Relaxed crystal structures

LaFe4P12 (Im-3), relaxed in PBE:
{"group": "Im-3", "cell": {"a": 7.827}, "sites": [["La", "2a", 0, 0, 0], ["Fe", "8c", 0.25, 0.25, 0.25], ["P", "24g", 0, 0.1523, 0.3532]]}

HfMnP (Pnma), relaxed in PBE:
{"group": "Pnma", "cell": {"a": 6.383, "b": 3.601, "c": 7.462}, "sites": [["Hf", "4c", 0.032, 0.25, 0.6746], ["Mn", "4c", 0.136, 0.25, 0.0598], ["P", "4c", 0.767, 0.25, 0.1285]]}

MnFeCo2P2 (Pmn21), relaxed in PBE:
{"group": "Pmn2_1", "cell": {"a": 3.463, "b": 5.83, "c": 6.589}, "sites": [["Mn", "2a", 0, 0.7779, 0.667], ["Fe", "2a", 0, 0.2817, 0.8412], ["Co", "2a", 0, 0.8926, 0.0653], ["Co", "2a", 0, 0.3894, 0.4349], ["P", "2a", 0, 0.5164, 0.1254], ["P", "2a", 0, 0.0113, 0.3743]]}

Mn2CoRhP2 (P21/m), relaxed in PBE:
{"group": "P2_1/m", "cell": {"a": 6.045, "b": 3.531, "c": 6.898, "beta": 89.74}, "sites": [["Mn", "2e", 0.025, 0.25, 0.6756], ["Mn", "2e", 0.5293, 0.25, 0.8411], ["Co", "2e", 0.1391, 0.25, 0.0627], ["Rh", "2e", 0.6527, 0.25, 0.4281], ["P", "2e", 0.7698, 0.25, 0.1134], ["P", "2e", 0.2545, 0.25, 0.3624]]}

CrCoP (Pnma), relaxed in PBE:
{"group": "Pnma", "cell": {"a": 5.796, "b": 3.531, "c": 6.661}, "sites": [["Cr", "4c", 0.0257, 0.25, 0.6657], ["Co", "4c", 0.1463, 0.25, 0.0656], ["P", "4c", 0.7688, 0.25, 0.1247]]}

Mn3FeCo4P4 (Pm), relaxed in PBE:
{"group": "Pm", "cell": {"a": 5.858, "b": 3.455, "c": 6.631, "beta": 89.9}, "sites": [["Mn", "1a", 0.028, 0, 0.667], ["Fe", "1a", 0.5283, 0, 0.8387], ["Mn", "1b", 0.9689, 0.5, 0.3324], ["Mn", "1b", 0.4716, 0.5, 0.1635], ["Co", "1a", 0.1414, 0, 0.0642], ["Co", "1a", 0.6407, 0, 0.4339], ["Co", "1b", 0.8581, 0.5, 0.9335], ["Co", "1b", 0.3565, 0.5, 0.5641], ["P", "1a", 0.7624, 0, 0.1213], ["P", "1a", 0.2645, 0, 0.373], ["P", "1b", 0.2355, 0.5, 0.8722], ["P", "1b", 0.7294, 0.5, 0.628]]}

MnFeCo2P2 (P21/m), relaxed in PBE:
{"group": "P2_1/m", "cell": {"a": 5.795, "b": 3.478, "c": 6.593, "beta": 90.01}, "sites": [["Mn", "2e", 0.0316, 0.25, 0.6682], ["Fe", "2e", 0.53, 0.25, 0.8385], ["Co", "2e", 0.1408, 0.25, 0.0657], ["Co", "2e", 0.6412, 0.25, 0.4341], ["P", "2e", 0.7565, 0.25, 0.1198], ["P", "2e", 0.2667, 0.25, 0.3725]]}
